Relaxed crystal structures

Sc3Al4Se (P4/mmm), relaxed in r2SCAN:
{"group": "P4/mmm", "cell": {"a": 3.992, "c": 9.681}, "sites": [["Se", "1a", 0, 0, 0], ["Sc", "1c", 0.5, 0.5, 0], ["Sc", "2g", 0, 0, 0.2726], ["Al", "2h", 0.5, 0.5, 0.3019], ["Al", "2e", 0, 0.5, 0.5]]}

Sc3B4Se (P-6m2), relaxed in PBEsol:
{"group": "P-6m2", "cell": {"a": 3.227, "c": 10.585}, "sites": [["Sc", "1a", 0, 0, 0], ["Sc", "2g", 0, 0, 0.3208], ["B", "2h", "1/3", "2/3", 0.1624], ["B", "2i", "2/3", "1/3", 0.1657], ["Se", "1d", "1/3", "2/3", 0.5]]}

Sc3Ge2Se3 (I4/mmm), relaxed in r2SCAN:
{"group": "I4/mmm", "cell": {"a": 3.711, "c": 24.002}, "sites": [["Sc", "2a", 0, 0, 0], ["Se", "2b", 0, 0, 0.5], ["Se", "4e", 0, 0, 0.1137], ["Sc", "4e", 0, 0, 0.3448], ["Ge", "4d", 0, 0.5, 0.25]]}

Sc3Ge2Se3 (I4/mmm), relaxed in PBEsol:
{"group": "I4/mmm", "cell": {"a": 3.685, "c": 23.51}, "sites": [["Sc", "2a", 0, 0, 0], ["Se", "2b", 0, 0, 0.5], ["Se", "4e", 0, 0, 0.1144], ["Sc", "4e", 0, 0, 0.346], ["Ge", "4d", 0, 0.5, 0.25]]}

Sc3Si2Se (Pmmn), relaxed in r2SCAN:
{"group": "Pmmn", "origin": 2, "cell": {"a": 3.924, "b": 3.717, "c": 15.469}, "sites": [["Se", "2a", 0.25, 0.25, 0.079], ["Sc", "2a", 0.25, 0.25, 0.8904], ["Sc", "2a", 0.25, 0.25, 0.2537], ["Si", "2a", 0.25, 0.25, 0.714], ["Si", "2b", 0.25, 0.75, 0.6083], ["Sc", "2b", 0.25, 0.75, 0.4292]]}

Sc2Be2Se (P-6m2), relaxed in PBEsol:
{"group": "P-6m2", "cell": {"a": 3.708, "c": 6.799}, "sites": [["Sc", "2g", 0, 0, 0.2452], ["Be", "1c", "1/3", "2/3", 0], ["Be", "1e", "2/3", "1/3", 0], ["Se", "1d", "1/3", "2/3", 0.5]]}

Sc4Si3Se (Cmcm), relaxed in r2SCAN:
{"group": "Cmcm", "cell": {"a": 3.945, "b": 40.831, "c": 3.701}, "sites": [["Se", "4c", 0, 0.22, 0.25], ["Sc", "4c", 0, 0.2916, 0.25], ["Sc", "4c", 0, 0.1538, 0.25], ["Sc", "4c", 0, 0.9126, 0.25], ["Sc", "4c", 0, 0.5338, 0.25], ["Si", "4c", 0, 0.3583, 0.25], ["Si", "4c", 0, 0.6016, 0.25], ["Si", "4c", 0, 0.9805, 0.25]]}
